Relaxed structures from a DFT study of interstitial H in amorphous InGaZnO4

They can include metastable forms and reference structures, such as a clean host or a free molecule. Learned potentials proposed many of the starting structures, and made any amorphous part.

A periodic cell (Ga24HIn24O96Zn24, charge -1), relaxed in HSE06:
169
Lattice="12.9211 0 0 0 12.9211 0 0 0 12.9211" pbc="T T T"
O 3.637 12.279 0.01
Zn 11.932 5.299 0.108
Ga 8.911 6.869 0.205
O 9.14 11.533 0.214
O 8.384 3.715 0.264
In 3.716 4.709 0.443
O 2.929 6.788 0.431
Ga 10.042 0.127 0.589
O 5.992 7.909 0.641
Ga 4.158 8.189 0.8
O 1.309 11.275 0.842
O 11.499 9.769 0.984
O 5.813 4.883 1.057
O 6.506 1.538 1.188
O 3.464 2.479 1.266
In 7.34 9.748 1.261
O 0.559 2.614 1.405
O 9.67 1.679 1.481
O 0.034 6.004 1.517
In 12.161 7.914 1.52
Ga 12.565 11.122 1.497
Ga 7.995 2.501 1.611
O 11.553 12.687 1.571
O 3.654 9.663 1.721
O 8.166 6.455 1.877
In 11.529 2.743 2.016
Ga 6.265 6.421 2.019
In 3.005 11.576 2.024
Zn 4.896 1.546 2.349
Ga 2.028 3.182 2.289
O 2.828 4.878 2.346
Zn 1.688 6.536 2.37
O 4.589 7.248 2.606
O 0.991 8.494 2.641
O 10.85 4.491 2.774
O 8.739 9.877 2.892
O 6.067 10.075 2.864
O 3.718 0.179 3.114
Zn 9.154 5.251 3.058
O 10.902 7.402 3.197
O 8.269 3.234 3.265
O 12.657 11.033 3.352
O 4.91 2.961 3.647
Zn 12.082 5.654 3.694
In 4.212 9.14 3.685
In 11.348 12.644 3.773
O 11.65 1.814 3.917
O 6.271 5.742 3.911
Zn 4.047 5.868 3.887
Ga 9.782 8.654 3.852
O 9.289 0.261 3.986
Ga 0.905 9.751 3.98
O 1.883 2.748 4.051
O 2.592 10.628 4.082
O 0.954 6.11 4.21
Ga 7.228 9.773 4.238
Zn 9.672 2.195 4.347
In 6.666 3.601 4.491
O 8.109 8.18 4.639
Ga 3.534 3.006 4.854
O 8.727 5.348 5.013
Ga 7.409 6.612 5.137
O 3.309 7.65 5.063
H 5.049 12.077 5.105
In 3.107 12.662 5.116
Ga 7.945 0 5.182
O 6.777 1.346 5.205
O 1.113 0.241 5.252
In 0.239 2.487 5.334
O 5.513 9.3 5.336
O 10.516 9.496 5.329
O 3.685 4.752 5.375
Ga 1.536 7.267 5.435
O 11.997 4.383 5.461
O 7.662 11.079 5.504
O 0.549 8.843 5.618
O 11.364 12.261 5.782
O 3.696 1.624 6.064
O 9.537 2.769 6.179
O 6.127 3.734 6.429
In 9.787 11.116 6.408
In 10.131 4.766 6.491
Zn 4.721 7.856 6.486
In 5.501 11.082 6.583
Ga 0.012 12.656 6.629
O 6.575 6.949 6.755
O 1.567 3.567 6.945
In 11.715 8.62 6.868
O 8.746 12.878 6.919
In 5.819 1.764 7.019
Zn 0.078 4.954 7.021
O 10.569 6.898 7.037
O 12.753 1.494 7.153
O 1.311 6.472 7.155
O 3.468 11.778 7.153
In 3.035 5.089 7.258
Ga 9.131 1.653 7.528
Zn 6.699 5.152 7.516
O 0.366 11.215 7.683
Zn 2.452 2.054 7.753
O 4.038 6.764 7.929
Zn 2.132 10.668 7.909
O 10.657 10.155 8.021
O 5.935 12.672 7.965
O 8.638 5.17 8.095
O 5.555 9.668 8.092
O 11.555 4.364 8.207
Zn 6.733 8.191 8.332
O 7.579 2.029 8.509
Ga 9.455 6.798 8.531
O 4.407 1.974 8.552
Zn 12.052 2.434 8.615
Zn 1.628 7.674 8.747
O 2.803 9.176 8.82
O 10.333 1.513 8.88
O 12.717 8.437 8.908
O 8.479 8.299 8.98
In 4.05 12.863 9.028
O 2.048 0.67 9.083
O 3.133 4.354 9.246
Zn 7.325 0.154 9.261
O 6.028 4.861 9.256
Zn 9.399 9.898 9.506
In 12.332 10.478 9.456
Zn 7.97 3.8 9.586
Ga 4.43 9.5 9.585
In 4.482 6.231 9.9
O 8.929 11.861 9.912
Ga 11.274 4.712 10.029
O 10.472 6.441 9.973
O 11.945 12.511 10.042
In 4.868 3.291 10.116
Ga 10.263 0.258 10.178
O 5.536 8.071 10.192
Ga 0.804 0.075 10.287
O 12.801 3.164 10.262
O 4.179 11.201 10.324
O 2.307 6.653 10.384
O 1.198 11.169 10.439
O 9.731 3.799 10.542
In 1.474 4.596 10.481
O 10.857 9.604 10.822
In 11.801 7.661 10.943
O 6.654 0.02 11.109
O 12.611 5.598 11.107
O 6.798 3.195 11.197
O 4.446 1.605 11.281
O 4.787 4.988 11.584
Zn 6.763 8.104 11.743
Zn 7.934 11.619 11.664
O 9.955 1.067 11.837
O 1.015 0.894 11.897
O 7.667 6.233 11.895
Ga 2.039 7.609 11.945
Zn 5.237 11.754 11.922
O 3.353 8.962 11.968
In 2.375 10.772 12.024
Ga 9.737 2.958 12.146
Zn 6.247 1.577 12.177
O 2.149 3.67 12.183
O 0.398 8.276 12.215
Zn 0.221 2.654 12.27
O 6.546 10.398 12.342
Ga 6.766 4.689 12.352
In 2.874 1.441 12.525
Zn 10.116 9.867 12.629
O 8.554 8.677 12.781
O 11.381 3.426 12.875
O 10.734 6.902 12.9

A periodic cell (Ga24HIn24O96Zn24, charge -1), relaxed in r2SCAN:
169
Lattice="12.9211 0 0 0 12.9211 0 0 0 12.9211" pbc="T T T"
Zn 11.957 5.193 0.097
O 3.645 12.288 0.086
Ga 8.919 6.834 0.176
O 9.077 11.47 0.328
O 8.366 3.7 0.355
O 2.759 6.801 0.447
In 3.778 4.903 0.496
O 5.719 7.657 0.454
Ga 9.993 0.085 0.645
Ga 4.023 8.246 0.781
O 1.279 11.145 0.853
O 11.412 9.725 1.024
O 6.459 1.522 1.108
O 5.833 4.936 1.206
In 7.551 9.793 1.38
O 0.434 2.607 1.457
In 12.134 7.841 1.46
Ga 12.51 11.08 1.497
O 9.6 1.598 1.588
O 3.243 1.969 1.598
O 0.013 5.904 1.567
O 11.532 12.663 1.588
Ga 7.944 2.454 1.668
O 4.058 9.808 1.764
O 8.161 6.534 1.854
In 2.965 11.514 2
In 11.387 2.727 2.104
Ga 6.228 6.731 2.079
Ga 1.952 3.107 2.311
O 2.822 4.746 2.34
Zn 1.742 6.532 2.308
Zn 4.984 1.601 2.35
O 4.209 7.182 2.573
O 0.979 8.473 2.572
O 6.417 8.721 2.836
O 10.816 4.519 2.878
Zn 9.433 5.792 3.099
O 8.782 9.977 3.081
O 10.811 7.383 3.197
O 4.124 12.807 3.299
O 8.045 2.81 3.435
O 12.584 10.976 3.357
H 4.972 12.385 3.57
Zn 12.276 5.477 3.674
In 4.182 9.011 3.7
O 4.94 2.862 3.758
O 6.179 5.99 3.946
Ga 0.847 9.698 3.943
In 11.31 12.574 3.857
O 11.507 1.773 3.986
Zn 3.905 5.879 3.97
Ga 9.905 8.766 3.971
O 2.517 10.632 3.964
O 1.821 2.77 4.116
O 9.188 0.015 4.227
O 1.094 6.079 4.191
Ga 7.414 12.362 4.237
In 6.62 3.941 4.335
Ga 7.239 9.515 4.345
Zn 9.469 1.938 4.501
Ga 3.498 2.98 4.9
O 8.638 5.286 4.925
O 8.362 8.157 4.951
O 0.898 0.203 5.132
Ga 7.425 6.658 5.217
O 3.326 7.661 5.197
In 2.888 12.607 5.17
O 5.48 9.482 5.251
O 10.667 9.71 5.329
In 0.159 2.43 5.371
O 6.104 0.147 5.454
O 12.03 4.367 5.516
O 3.817 4.707 5.462
Ga 1.531 7.254 5.482
O 0.526 8.804 5.564
O 7.68 10.885 5.595
O 11.227 12.489 5.93
O 3.556 1.545 6.059
O 9.579 2.67 6.264
O 6.381 3.508 6.314
In 10.102 4.705 6.418
In 9.627 11.285 6.415
Zn 4.678 8.054 6.63
In 5.684 11.223 6.617
Ga 12.865 12.645 6.676
O 6.48 6.899 6.79
O 3.563 11.537 6.774
In 11.726 8.721 6.885
In 5.818 1.602 6.982
O 1.594 3.593 7.028
O 10.636 6.894 6.957
Zn 0.079 4.935 7.114
O 1.276 6.478 7.184
O 0.023 1.474 7.281
In 3.033 5.109 7.325
Zn 6.678 5.014 7.431
O 8.62 12.763 7.498
Ga 9.074 1.611 7.636
O 0.433 11.172 7.601
Zn 2.437 1.984 7.758
O 8.659 5.194 8.008
O 3.919 6.86 8.014
O 5.474 9.567 7.976
O 10.675 10.249 8.014
Zn 2.264 10.959 8.07
O 5.802 12.61 8.227
O 11.586 4.282 8.306
Ga 9.432 6.868 8.373
Zn 6.698 8.123 8.399
O 4.437 2.1 8.504
O 7.499 2.071 8.569
Zn 12.064 2.381 8.715
Zn 1.687 7.728 8.737
O 8.486 8.364 8.86
O 12.731 8.457 8.937
O 2.756 9.309 8.919
O 2.216 0.512 9.041
O 10.295 1.632 9.016
O 6.045 4.936 9.212
Zn 7.464 12.91 9.175
O 3.154 4.404 9.348
In 12.355 10.567 9.423
In 4.269 0.2 9.541
Zn 9.423 9.925 9.476
Zn 7.883 3.804 9.582
Ga 4.442 9.559 9.555
O 10.381 6.544 9.905
Ga 11.024 4.823 9.974
In 4.439 6.293 9.962
O 11.965 12.619 10.002
In 4.91 3.366 10.107
O 8.993 11.785 10.111
Ga 10.254 0.266 10.215
O 5.542 8.135 10.212
Ga 0.802 0.349 10.262
O 0.323 2.515 10.303
O 1.193 11.312 10.333
O 2.217 6.639 10.415
O 4.19 11.174 10.472
O 9.601 3.858 10.597
In 1.469 4.391 10.569
O 10.883 9.624 10.809
In 11.789 7.674 10.855
O 12.52 5.313 11.026
O 6.571 12.848 11.076
O 4.416 1.58 11.225
O 6.765 3.221 11.262
O 4.845 5.051 11.623
Zn 7.892 11.589 11.733
Zn 6.74 8.112 11.807
O 9.875 1.044 11.896
O 7.68 6.208 11.875
Ga 1.936 7.627 11.932
In 2.327 10.913 11.928
O 1.083 0.674 12.065
Zn 6.308 1.523 12.1
O 3.18 9.019 12.091
Zn 5.241 11.625 12.13
Ga 9.661 2.941 12.168
O 2.319 3.623 12.328
O 0.257 8.15 12.28
Zn 0.112 2.372 12.393
Ga 6.755 4.722 12.472
O 6.565 10.338 12.516
In 2.895 1.471 12.596
Zn 10.12 9.87 12.567
O 8.566 8.656 12.787
O 11.335 3.326 12.88
O 10.744 6.793 12.864

A periodic cell (Ga24HIn24O96Zn24, charge -1), relaxed in HSE06:
169
Lattice="12.9211 0 0 0 12.9211 0 0 0 12.9211" pbc="T T T"
Zn 11.924 5.231 0.113
O 3.629 12.279 0.078
Ga 8.903 6.859 0.193
O 8.346 3.675 0.331
O 9.102 11.486 0.319
In 3.787 4.923 0.491
O 2.753 6.8 0.468
O 5.707 7.646 0.462
Ga 10.011 0.097 0.641
Ga 4.023 8.233 0.807
O 1.284 11.187 0.879
O 11.437 9.739 1.016
O 6.448 1.539 1.109
O 5.823 4.942 1.19
O 0.425 2.637 1.423
In 7.544 9.823 1.396
In 12.125 7.861 1.479
Ga 12.516 11.092 1.518
O 9.603 1.604 1.585
O 3.202 1.918 1.589
O 12.913 5.933 1.58
O 11.531 12.666 1.602
Ga 7.943 2.451 1.663
O 4.029 9.796 1.781
O 8.158 6.512 1.86
In 2.974 11.519 2.007
In 11.395 2.73 2.102
Ga 6.237 6.733 2.085
Zn 4.96 1.613 2.337
Ga 1.946 3.097 2.293
O 2.821 4.733 2.326
Zn 1.723 6.529 2.309
O 4.214 7.186 2.592
O 0.954 8.488 2.592
O 6.421 8.722 2.821
O 10.827 4.51 2.879
Zn 9.438 5.779 3.11
O 8.783 9.972 3.076
O 10.803 7.389 3.198
O 4.143 12.791 3.29
O 8.032 2.824 3.426
O 12.57 10.991 3.375
H 4.999 12.365 3.523
Zn 12.274 5.484 3.68
In 4.181 9.016 3.71
O 4.909 2.872 3.751
O 6.193 5.962 3.943
In 11.283 12.579 3.853
O 11.515 1.766 3.976
Zn 3.894 5.861 3.957
Ga 9.887 8.759 3.97
Ga 0.841 9.717 3.954
O 2.506 10.646 3.957
O 1.804 2.774 4.104
O 9.187 0.006 4.243
O 1.095 6.098 4.197
Ga 7.396 12.343 4.197
In 6.596 3.918 4.338
Ga 7.234 9.521 4.336
Zn 9.45 1.932 4.501
Ga 3.474 2.989 4.905
O 8.656 5.284 4.943
O 8.343 8.147 4.922
In 2.915 12.645 5.138
O 0.933 0.214 5.161
Ga 7.433 6.642 5.208
O 3.319 7.688 5.201
O 5.487 9.484 5.236
O 10.65 9.683 5.336
In 0.151 2.423 5.363
O 6.149 0.165 5.499
O 12.027 4.351 5.518
O 3.794 4.711 5.465
Ga 1.534 7.266 5.488
O 0.533 8.821 5.588
O 7.694 10.869 5.609
O 11.26 12.447 5.917
O 3.55 1.555 6.059
O 9.575 2.656 6.27
O 6.361 3.505 6.311
In 10.104 4.685 6.435
In 9.636 11.283 6.403
Zn 4.694 8.037 6.618
In 5.726 11.236 6.603
O 3.606 11.517 6.675
Ga 12.879 12.656 6.683
O 6.494 6.898 6.78
In 11.698 8.693 6.872
In 5.829 1.604 7.004
O 1.609 3.591 7.03
O 10.63 6.883 6.963
Zn 0.086 4.917 7.109
O 1.288 6.469 7.18
O 0.007 1.489 7.273
In 3.032 5.104 7.333
Zn 6.684 5.013 7.429
O 8.66 12.739 7.524
Ga 9.099 1.589 7.643
O 0.477 11.214 7.644
Zn 2.432 1.983 7.78
Zn 2.293 10.757 7.791
O 8.657 5.186 8.005
O 3.948 6.832 8.005
O 5.482 9.578 7.96
O 10.694 10.237 7.999
O 5.784 12.593 8.246
O 11.576 4.301 8.297
Ga 9.439 6.847 8.387
Zn 6.717 8.147 8.377
O 4.439 2.085 8.514
O 7.517 2.052 8.556
Zn 12.09 2.395 8.741
Zn 1.668 7.703 8.753
O 8.501 8.357 8.85
O 12.724 8.438 8.924
O 2.774 9.274 8.86
O 10.318 1.616 9.02
O 2.204 0.545 9.115
O 6.038 4.91 9.203
Zn 7.46 12.899 9.173
O 3.152 4.416 9.354
In 12.362 10.516 9.408
In 4.253 0.194 9.547
Ga 4.445 9.565 9.529
Zn 9.443 9.922 9.466
Zn 7.892 3.79 9.584
In 4.466 6.291 9.944
O 10.388 6.533 9.908
Ga 11.068 4.821 9.989
O 11.976 12.584 9.955
In 4.888 3.37 10.111
O 9 11.783 10.125
Ga 10.273 0.25 10.212
O 5.537 8.146 10.201
Ga 0.829 0.146 10.282
O 0.23 2.778 10.347
O 2.232 6.651 10.428
O 1.129 11.201 10.465
O 4.176 11.161 10.463
O 9.626 3.854 10.589
In 1.483 4.47 10.605
O 10.884 9.604 10.808
In 11.782 7.66 10.877
O 12.518 5.42 11.055
O 6.572 12.857 11.09
O 4.4 1.576 11.226
O 6.741 3.232 11.251
O 4.848 5.078 11.612
Zn 6.721 8.115 11.82
Zn 7.895 11.609 11.751
O 9.926 1.049 11.893
O 7.677 6.221 11.89
O 1.054 0.742 12.001
Ga 1.93 7.62 11.953
In 2.352 10.865 11.985
Zn 6.291 1.541 12.099
O 3.187 8.993 12.112
Zn 5.237 11.637 12.111
Ga 9.667 2.947 12.162
Zn 0.069 2.424 12.336
O 2.371 3.652 12.324
O 0.26 8.153 12.283
Ga 6.747 4.731 12.462
O 6.563 10.367 12.549
In 2.863 1.49 12.572
Zn 10.126 9.863 12.577
O 8.547 8.677 12.812
O 11.306 3.367 12.905
O 10.724 6.834 12.887

A periodic cell (Ga24HIn24O96Zn24, charge -1), relaxed in r2SCAN:
169
Lattice="12.9211 0 0 0 12.9211 0 0 0 12.9211" pbc="T T T"
O 11.349 3.357 0.017
Zn 11.944 5.253 0.03
O 3.626 12.307 0.03
Ga 8.864 6.898 0.156
O 8.324 3.675 0.442
O 2.728 6.731 0.41
O 5.693 7.645 0.427
O 9.085 11.562 0.406
In 3.7 4.756 0.519
Ga 3.979 8.178 0.742
Ga 9.986 0.168 0.846
O 1.297 11.09 0.751
O 11.382 9.747 0.957
O 6.501 1.387 1.246
O 5.762 4.937 1.187
O 3.45 2.488 1.364
In 12.121 7.866 1.396
Ga 12.518 11.076 1.365
In 7.483 9.944 1.471
O 0.477 2.551 1.593
O 12.856 5.905 1.562
O 11.653 12.734 1.597
O 4.059 9.773 1.661
O 9.564 1.666 1.834
O 8.106 6.545 1.821
Ga 7.863 2.581 1.914
In 2.975 11.479 1.964
Ga 6.169 6.712 2.055
H 6.699 12.601 2.053
In 11.397 2.815 2.161
Zn 1.693 6.501 2.32
Zn 4.857 1.515 2.394
Ga 1.986 3.154 2.404
O 2.78 4.828 2.428
O 4.217 7.157 2.543
O 0.997 8.407 2.498
O 6.747 11.814 2.638
O 6.383 8.711 2.857
O 10.744 4.526 2.991
Zn 9.371 5.804 3.012
O 3.638 0.132 3.085
O 10.822 7.367 3.19
O 8.748 9.863 3.15
O 12.775 10.919 3.21
In 4.228 8.982 3.639
Zn 12.143 5.666 3.675
O 4.945 2.837 3.768
In 12.344 12.829 3.765
O 6.156 5.865 3.895
Ga 0.994 9.641 3.86
O 2.656 10.505 3.929
Zn 3.988 5.832 3.979
Ga 9.899 8.711 4.013
O 11.814 1.915 4.057
In 6.842 3.722 4.065
O 1.888 2.755 4.195
O 0.995 6.083 4.225
Ga 7.24 9.366 4.399
Ga 7.306 12.386 4.358
O 9.01 12.899 4.39
O 8.593 5.201 4.809
Zn 10.136 1.349 4.952
Ga 3.582 3.005 4.96
O 8.367 8.016 5.016
O 1.052 0.012 5.125
In 3.129 12.646 5.058
Ga 7.34 6.529 5.19
O 3.323 7.596 5.157
O 5.468 9.376 5.279
O 10.652 9.734 5.311
O 5.881 0.054 5.363
O 3.814 4.727 5.545
Ga 1.528 7.27 5.462
O 0.576 8.86 5.507
O 7.574 10.86 5.518
In 0.28 2.877 5.571
O 11.945 4.604 5.6
O 11.318 12.592 5.636
O 3.65 1.565 6.111
O 6.545 3.396 6.143
In 9.633 11.415 6.143
O 9.646 2.55 6.313
In 9.965 4.574 6.284
Zn 4.661 7.96 6.599
In 5.609 11.131 6.631
Ga 12.881 12.705 6.639
O 6.408 6.795 6.771
O 3.536 11.56 6.757
In 5.81 1.579 6.928
In 11.854 9.019 6.888
O 10.951 7.068 7.012
O 1.614 3.53 7.104
O 12.8 1.525 7.168
Zn 12.431 5.686 7.203
O 1.216 6.58 7.205
In 2.881 5.152 7.334
Zn 6.681 4.875 7.366
O 8.649 12.768 7.428
O 0.374 11.217 7.584
Ga 9.07 1.601 7.741
Zn 2.574 2.004 7.81
O 8.708 5.355 7.78
O 10.681 10.483 7.943
O 3.86 6.87 8.039
O 5.512 9.518 7.989
Zn 2.234 11.115 8.129
Ga 9.534 6.973 8.227
O 5.836 12.601 8.177
O 11.523 4.35 8.333
Zn 6.727 8.045 8.361
O 4.522 2.08 8.541
O 7.49 2.066 8.602
O 8.537 8.461 8.647
Zn 12.057 2.463 8.663
Zn 1.687 7.829 8.755
O 2.756 9.399 8.889
O 2.261 0.504 9.036
O 12.729 8.591 8.977
O 10.294 1.682 9.105
O 6.106 4.856 9.183
Zn 7.474 12.877 9.161
O 3.145 4.388 9.325
Zn 9.408 10.049 9.344
Ga 4.451 9.526 9.531
In 12.316 10.687 9.47
In 4.348 0.199 9.583
Zn 7.789 3.739 9.715
O 10.315 6.605 9.855
Ga 10.907 4.865 9.982
In 4.418 6.272 9.959
In 4.88 3.365 10.149
O 8.981 11.884 10.143
O 11.963 12.688 10.117
O 0.338 2.483 10.206
O 5.557 8.102 10.197
Ga 0.81 0.476 10.283
O 1.21 11.395 10.297
Ga 10.264 0.351 10.35
O 2.146 6.628 10.356
In 1.395 4.406 10.463
O 4.232 11.152 10.456
O 9.518 3.89 10.668
In 11.715 7.749 10.819
O 10.794 9.693 10.776
O 12.441 5.313 10.989
O 6.533 12.898 11.082
O 4.394 1.597 11.26
O 6.707 3.207 11.363
O 4.755 5.02 11.611
Zn 6.706 8.213 11.838
Zn 7.903 11.706 11.796
O 7.649 6.208 11.872
Ga 1.891 7.564 11.912
In 2.358 10.869 11.854
O 9.846 1.093 12.043
O 3.15 8.95 12.016
O 1.053 0.753 12.105
Zn 5.233 11.632 12.139
Zn 6.281 1.518 12.233
O 0.214 8.122 12.248
Ga 9.64 2.982 12.264
O 2.071 3.645 12.279
Zn 0.222 2.517 12.486
Ga 6.74 4.737 12.523
O 6.587 10.399 12.524
In 2.882 1.454 12.631
Zn 10.03 9.924 12.552
O 10.692 6.839 12.83
O 8.505 8.72 12.834

A periodic cell (Ga24HIn24O96Zn24, charge -1), relaxed in HSE06:
169
Lattice="12.9211 0 0 0 12.9211 0 0 0 12.9211" pbc="T T T"
O 11.342 3.369 0.036
Zn 11.929 5.27 0.028
O 3.628 12.297 0.026
Ga 8.854 6.909 0.162
O 8.314 3.655 0.432
O 2.728 6.738 0.416
O 5.678 7.644 0.427
O 9.112 11.574 0.402
In 3.687 4.77 0.506
Ga 10.009 0.175 0.846
Ga 3.972 8.181 0.751
O 1.308 11.107 0.782
O 11.414 9.75 0.944
O 5.74 4.945 1.165
O 6.498 1.388 1.253
O 3.429 2.467 1.362
In 12.114 7.871 1.394
Ga 12.529 11.08 1.385
In 7.478 9.947 1.472
O 0.461 2.579 1.607
O 12.837 5.921 1.568
O 11.661 12.732 1.615
O 4.058 9.766 1.675
O 9.571 1.669 1.833
O 8.094 6.529 1.816
Ga 7.863 2.575 1.913
Ga 6.161 6.712 2.05
In 2.993 11.471 1.966
H 6.705 12.618 2.065
In 11.392 2.824 2.172
Zn 1.675 6.496 2.323
Zn 4.851 1.533 2.397
Ga 1.985 3.154 2.4
O 2.773 4.826 2.411
O 0.97 8.404 2.508
O 4.221 7.163 2.554
O 6.772 11.833 2.646
O 6.384 8.718 2.843
O 10.742 4.527 2.994
Zn 9.362 5.801 3.018
O 3.663 0.111 3.083
O 8.74 9.864 3.142
O 10.807 7.38 3.184
O 12.763 10.919 3.228
In 4.224 8.981 3.645
Zn 12.129 5.694 3.665
O 4.928 2.85 3.776
In 12.347 12.825 3.776
O 6.159 5.857 3.89
Ga 0.988 9.641 3.86
O 2.649 10.491 3.914
Zn 3.992 5.825 3.976
Ga 9.887 8.719 4.01
O 11.821 1.905 4.055
In 6.828 3.712 4.074
O 1.882 2.76 4.193
O 0.982 6.095 4.236
Ga 7.234 9.366 4.386
Ga 7.328 12.386 4.364
O 9.031 12.885 4.415
O 8.588 5.194 4.815
Zn 10.152 1.346 4.964
Ga 3.568 3.015 4.971
O 8.355 8.011 4.989
In 3.128 12.679 5.036
O 1.059 0.001 5.122
Ga 7.34 6.524 5.182
O 3.316 7.607 5.162
O 5.473 9.379 5.264
O 10.631 9.728 5.321
O 5.926 0.069 5.386
Ga 1.527 7.275 5.468
O 0.581 8.87 5.521
O 7.578 10.853 5.511
In 0.276 2.893 5.564
O 11.922 4.593 5.608
O 3.797 4.733 5.55
O 11.335 12.583 5.641
O 3.653 1.565 6.108
O 6.538 3.393 6.148
In 9.643 11.42 6.139
O 9.626 2.536 6.319
In 9.949 4.549 6.279
Zn 4.668 7.945 6.593
In 5.64 11.138 6.618
Ga 12.893 12.723 6.639
O 3.573 11.543 6.674
O 6.422 6.799 6.765
In 5.808 1.583 6.936
In 11.845 9.021 6.884
O 10.969 7.09 7.026
O 12.789 1.543 7.146
O 1.626 3.53 7.071
Zn 12.417 5.685 7.2
O 1.217 6.573 7.204
In 2.871 5.15 7.337
Zn 6.687 4.881 7.374
O 8.658 12.743 7.438
O 0.397 11.238 7.585
Ga 9.07 1.574 7.745
Zn 2.575 2.022 7.823
O 8.726 5.369 7.76
O 10.716 10.488 7.941
Zn 2.254 10.949 7.908
O 3.882 6.835 8.035
O 5.516 9.526 7.973
Ga 9.551 6.973 8.229
O 5.81 12.595 8.183
O 11.528 4.35 8.346
Zn 6.747 8.068 8.347
O 4.529 2.079 8.542
O 7.493 2.044 8.6
O 8.558 8.46 8.65
Zn 12.056 2.457 8.669
Zn 1.67 7.806 8.775
O 2.773 9.366 8.846
O 12.736 8.607 8.984
O 2.253 0.553 9.074
O 10.286 1.676 9.106
O 6.102 4.832 9.186
Zn 7.451 12.878 9.174
O 3.116 4.37 9.319
Zn 9.438 10.061 9.337
Ga 4.457 9.533 9.513
In 12.347 10.696 9.47
In 4.305 0.196 9.565
Zn 7.779 3.703 9.736
O 10.341 6.606 9.853
Ga 10.916 4.862 9.99
In 4.422 6.269 9.951
In 4.859 3.366 10.148
O 8.98 11.891 10.146
O 11.965 12.698 10.081
O 0.328 2.489 10.219
O 5.546 8.107 10.187
Ga 10.269 0.347 10.349
Ga 0.81 0.469 10.304
O 2.161 6.63 10.364
O 4.228 11.148 10.436
O 1.177 11.403 10.374
In 1.392 4.388 10.478
O 9.523 3.889 10.674
In 11.71 7.772 10.813
O 10.808 9.704 10.778
O 12.45 5.295 10.995
O 6.544 12.899 11.105
O 4.385 1.588 11.248
O 6.679 3.216 11.369
O 4.725 5.022 11.592
Zn 6.692 8.216 11.845
Zn 7.914 11.717 11.812
O 7.642 6.213 11.884
Ga 1.892 7.56 11.917
In 2.355 10.874 11.88
O 9.874 1.097 12.044
O 3.126 8.96 12.036
O 1.058 0.774 12.118
Zn 5.237 11.63 12.106
Zn 6.271 1.525 12.236
O 0.206 8.082 12.241
Ga 9.652 2.982 12.269
O 2.081 3.649 12.285
Zn 0.221 2.525 12.504
Ga 6.741 4.737 12.527
O 6.594 10.407 12.539
In 2.89 1.447 12.624
Zn 10.04 9.922 12.564
O 10.678 6.852 12.833
O 8.503 8.728 12.847
